Relaxed structures from a DFT study of these cases:
- tris(dimethylamino)(methyl)silane adsorbed on methylated amorphous SiO2 (a model of SiOCH), with 2.8 Si-CH3 and 1.4 OH per nm²
- the reaction O-H* + SiMe(NMe2)3 → O-SiMe(NMe2)2* + HNMe2 (SiMe(NMe2)3 = tris(dimethylamino)(methyl)silane) on methylated amorphous SiO2 (a model of SiOCH), with 2.8 Si-CH3 and 1.4 OH per nm²

They can include metastable forms and reference structures, such as a clean host or a free molecule. Learned potentials proposed many of the starting structures, and made any amorphous part.

A slab (C9H34N2O56Si30), relaxed in r2SCAN+rVV10 with the first 34 atoms held:
131
Lattice="12.0481 0 0 -0.1842 12.0409 0 0 0 32.5" pbc="T T F"
H 6.495 8.504 6
H 1.397 2.37 6.221
H 5.891 4.253 6.189
H 11.44 11.547 6.236
O 0.269 11.59 6.618
O 0.771 2.226 6.933
O 8.161 3.645 7.092
H 10.634 4.226 7.212
Si 6.606 3.958 7.436
Si 6.571 8.685 7.449
Si 0.771 0.764 7.654
O 7.192 10.182 7.744
H 2.94 4.14 7.884
Si 9.444 3.98 8.027
O 5.941 2.668 8.148
O 7.549 7.546 8.092
O 5.076 8.57 8.086
O 2.237 0.405 8.21
O 6.488 5.182 8.481
O 9.145 0.083 8.704
O 11.695 0.874 8.784
O 9.067 5.368 8.81
O 3.884 10.753 8.875
O 9.703 2.679 8.951
Si 7.654 6.183 8.968
Si 7.948 10.878 9
Si 3.326 0.06 9.346
Si 10.2 1.178 9.301
Si 4.285 9.267 9.312
O 8.806 9.659 9.647
O 2.968 8.441 9.835
O 6.863 11.426 10.101
O 5.329 9.28 10.562
O 2.308 11.819 10.685
Si 3.017 4.297 9.33
O 3.012 5.892 9.466
O 4.472 1.164 9.661
Si 5.367 2.514 9.67
O 4.386 3.747 9.99
O 1.805 3.594 10.148
O 7.308 6.46 10.517
Si 2.848 7.022 10.577
O 6.532 2.621 10.815
O 10.325 1.089 10.902
Si 9.199 9.483 11.215
O 1.404 6.789 11.282
O 11.725 3.267 11.53
O 10.673 10.035 11.495
O 4.133 7.03 11.581
Si 1.297 3.314 11.663
O 9.019 7.968 11.719
Si 7.091 11.47 11.714
Si 10.462 2.343 11.917
O 9.034 3.163 11.859
Si 4.967 8.399 11.916
Si 7.579 2.41 12.038
Si 7.675 7.09 11.952
Si 2.003 0.292 12.133
O 7.94 0.846 12.064
O 8.166 10.347 12.098
O 1.961 1.927 12.215
O 0.314 11.829 12.34
O 6.407 7.96 12.516
O 1.687 4.574 12.639
Si 1.157 6.12 12.746
O 5.858 11.279 12.741
Si 11.426 10.612 12.802
O 3.978 9.248 12.868
O 8.006 5.967 13.04
O 0.255 9.355 13.312
O 2.738 11.614 13.258
O 10.75 1.834 13.406
O 11.699 6.12 13.354
O 7.079 2.751 13.544
O 1.931 7.173 13.731
H 9.215 3.885 13.757
O 10.399 11.257 13.897
Si 3.352 10.278 13.956
Si 1.134 8.474 14.351
Si 5.963 11.245 14.405
Si 10.336 0.725 14.506
O 9.161 4.279 14.638
Si 8.503 5.776 14.581
H 7.09 9.117 14.614
H 8.278 10.407 14.759
O 6.233 0.72 14.943
O 8.786 1.014 14.86
Si 7.384 1.86 14.917
Si 11.308 6.463 14.937
O 2.266 9.495 14.882
O 4.53 10.712 14.948
O 9.72 6.804 14.965
C 7.267 10.111 15.027
H 6.23 5.489 15.444
O 0.079 7.826 15.393
H 1.694 1.113 15.745
H 11.42 4.142 15.747
C 7.107 6.067 15.736
H 6.836 7.125 15.711
O 11.273 0.95 15.777
H 0.88 5.029 16.054
C 11.837 5.101 16.053
H 7.189 10.049 16.115
H 2.696 12.011 16.392
C 7.226 2.774 16.5
H 6.306 3.356 16.535
C 2.107 0.697 16.664
H 8.071 3.427 16.697
H 9.833 9.575 16.66
H 7.365 5.817 16.766
H 11.56 9.872 16.902
H 11.522 5.307 17.079
H 2.606 1.509 17.216
H 7.168 2.021 17.29
N 1.067 0.058 17.449
Si 11.475 0.536 17.364
C 10.585 9.916 17.384
H 8.208 11.149 17.909
N 10.322 11.263 17.859
H 10.015 2.408 18.129
H 11.715 2.854 18.074
H 10.59 9.202 18.22
C 11.025 2.051 18.344
H 2.125 10.653 18.328
C 1.406 11.427 18.622
C 9.062 11.387 18.558
H 9.109 0.359 18.935
H 0.598 10.949 19.178
H 2.111 0.079 19.3
H 11.109 1.886 19.42
H 9.023 10.702 19.414
